Relaxed point defects in BaV10O17 (C2/c)

Each is one defect in a periodic cell, named by the atoms that it adds and removes. Nearby atoms may have rearranged, and its site needn't be the most stable one. Unless it was free, the lattice is the bulk crystal's, which may come from another functional.

One O vacancy (Ba4O67V40, net moment 42 μB), relaxed in r2SCAN+U:
111
Lattice="-9.4157 2.9817 0.0056 -18.3999 8.9451 10.8133 0 11.9268 0" pbc="T T T"
O -1.075 2.307 0.385
O -0.988 5.142 0.409
O -1.084 8.25 0.425
O -0.997 11.114 0.402
O -4.003 2.325 0.885
V -2.487 3.752 0.919
O -3.993 5.138 0.876
O -4.005 8.28 0.892
V -2.489 9.703 0.916
O -3.991 11.109 0.891
V -8.488 8.195 0.998
V -8.498 14.16 0.993
V -8.655 5.176 1.106
O -6.67 5.166 1.113
V -8.66 11.132 1.109
O -6.674 11.128 1.107
V -5.367 12.68 1.14
V -5.344 6.701 1.174
O -6.574 8.163 1.18
O -6.585 14.151 1.189
V -5.365 3.701 1.298
V -5.375 9.659 1.288
O -8.898 3.677 2.292
O -8.886 9.627 2.29
O -8.692 6.718 2.366
O -8.708 12.689 2.359
Ba -11.675 15.615 2.641
O -11.655 6.711 2.7
Ba -11.65 9.657 2.704
O -11.662 12.686 2.704
O -5.194 3.745 3.038
O -5.201 9.702 3.035
O -14.408 9.623 3.13
O -14.438 15.591 3.109
V -8.514 6.685 4.105
V -8.544 12.645 4.098
V -8.548 9.679 4.23
O -7.335 11.152 4.211
V -8.562 15.656 4.223
O -7.319 5.185 4.251
O -16.63 11.127 4.297
V -14.636 11.133 4.3
O -16.663 17.103 4.286
V -14.681 17.089 4.287
V -14.81 8.187 4.427
V -14.85 14.161 4.392
O -9.889 5.298 4.53
V -11.4 6.705 4.475
O -9.895 8.112 4.529
O -9.9 11.264 4.518
V -11.415 12.693 4.484
O -9.922 14.095 4.543
O -12.9 8.074 5.038
O -12.807 11.256 5.013
O -12.901 14.131 5.022
O -12.781 17.12 4.978
O -14.987 6.595 5.793
O -14.882 9.735 5.825
O -14.985 12.597 5.793
O -14.954 15.695 5.798
O -17.87 9.777 6.274
V -16.373 11.151 6.328
O -17.901 12.579 6.28
O -17.88 15.7 6.257
V -16.41 17.11 6.316
O -17.982 18.581 6.3
V -12.982 9.634 6.44
V -13.049 15.635 6.365
V -13.131 6.61 6.527
O -11.099 6.703 6.495
V -13.152 12.701 6.53
O -11.172 12.707 6.516
V -19.144 8.24 6.585
O -20.471 12.679 6.569
V -19.254 14.137 6.571
V -19.253 11.201 6.693
V -19.23 17.073 6.695
O -13.345 8.229 7.709
O -13.373 14.199 7.714
O -13.163 17.042 7.697
O -22.601 14.13 7.782
O -16.133 11.166 8.112
Ba -16.135 14.194 8.137
O -16.161 17.127 8.109
Ba -16.07 8.217 8.154
O -19.099 11.147 8.437
O -18.902 14.196 8.509
O -19.133 17.123 8.471
O -18.904 20.141 8.498
V -22.437 14.174 9.529
O -21.208 9.715 9.636
V -22.438 11.171 9.638
V -22.407 20.133 9.622
O -21.126 12.713 9.706
V -19.141 12.698 9.696
O -21.23 15.653 9.669
V -22.443 17.139 9.656
O -21.099 18.622 9.696
V -19.148 18.635 9.704
V -19.305 9.672 9.793
V -19.323 15.633 9.816
V -25.308 14.126 9.897
O -23.798 15.56 9.94
V -25.31 20.097 9.889
O -23.853 21.569 9.93
O -23.812 12.742 9.951
O -23.831 18.698 9.965
O -26.806 12.719 10.405
O -26.714 15.565 10.416
O -26.811 18.682 10.406
O -26.719 21.531 10.438

One V vacancy (Ba4O68V39, net moment 41 μB), relaxed in r2SCAN+U:
111
Lattice="-9.4157 2.9817 0.0056 -18.3999 8.9451 10.8133 0 11.9268 0" pbc="T T T"
O -1.107 2.308 0.395
O -1.025 5.137 0.436
O -1.062 8.296 0.415
O -1.052 11.186 0.383
O -4.014 2.33 0.889
V -2.509 3.757 0.943
O -4.016 5.137 0.878
O -3.984 8.264 0.919
V -2.502 9.722 0.926
V -8.455 11.148 0.912
O -3.991 11.121 0.862
V -8.524 8.21 1.039
V -8.521 14.177 0.983
V -8.68 5.181 1.122
O -6.696 5.17 1.113
O -6.595 8.17 1.136
O -6.685 11.172 1.145
V -5.384 12.672 1.117
V -5.361 6.707 1.179
V -5.379 9.666 1.218
O -6.606 14.153 1.155
V -5.39 3.709 1.287
O -8.931 3.687 2.301
O -8.856 9.686 2.255
O -8.703 12.65 2.315
O -8.709 6.721 2.392
O -11.666 6.726 2.716
Ba -11.623 9.709 2.652
O -11.66 12.706 2.713
Ba -11.685 15.628 2.718
O -5.218 3.754 3.032
O -5.217 9.715 2.997
O -14.431 9.642 3.119
O -14.441 15.612 3.09
V -8.529 12.645 4.049
V -8.529 6.687 4.135
O -7.328 5.189 4.248
V -8.55 9.699 4.216
O -7.329 11.169 4.232
V -8.551 15.651 4.23
O -16.643 11.136 4.301
V -14.655 11.163 4.283
O -16.654 17.085 4.281
V -14.67 17.11 4.277
V -14.827 8.213 4.409
V -14.828 14.165 4.382
O -9.896 5.302 4.541
V -11.409 6.744 4.493
O -9.904 8.134 4.531
O -9.88 11.285 4.531
V -11.41 12.701 4.495
O -9.888 14.066 4.532
O -12.918 8.129 5.01
O -12.81 11.259 5.014
O -12.92 14.113 4.997
O -12.823 17.213 5.009
O -15.005 6.602 5.805
O -14.885 9.758 5.808
O -14.987 12.586 5.776
O -14.933 15.74 5.81
O -17.913 9.767 6.278
V -16.387 11.151 6.345
O -17.922 12.559 6.279
O -17.878 15.737 6.309
O -17.876 18.489 6.282
V -12.991 9.674 6.406
V -12.98 15.645 6.413
V -16.392 17.093 6.39
V -13.161 6.723 6.509
O -11.16 6.747 6.518
V -13.17 12.71 6.518
O -11.161 12.706 6.522
V -19.245 8.197 6.581
O -20.474 12.685 6.584
V -19.232 14.152 6.588
O -20.477 18.653 6.577
V -19.272 11.197 6.704
V -19.279 17.146 6.712
O -13.352 8.207 7.71
O -13.373 14.213 7.702
O -22.612 14.132 7.784
O -22.625 20.098 7.788
O -16.109 17.16 7.987
O -16.153 11.166 8.108
Ba -16.138 8.057 8.319
Ba -16.134 14.408 8.405
O -19.098 11.119 8.467
O -18.923 14.199 8.54
O -19.126 17.121 8.47
O -18.922 20.173 8.531
V -22.47 14.176 9.526
V -22.524 20.11 9.549
O -21.125 9.689 9.603
V -22.444 11.184 9.654
O -21.166 12.688 9.722
V -19.153 12.696 9.715
O -21.243 15.64 9.692
V -22.444 17.14 9.667
O -21.143 18.679 9.715
V -19.173 18.655 9.719
V -19.372 9.655 9.81
V -19.347 15.644 9.845
V -25.335 14.14 9.888
O -23.81 15.559 9.94
O -23.833 12.749 9.952
O -23.708 18.627 9.985
O -23.663 21.632 9.96
O -26.883 12.75 10.385
O -26.745 15.574 10.439
O -26.909 18.641 10.504
O -26.825 21.633 10.472
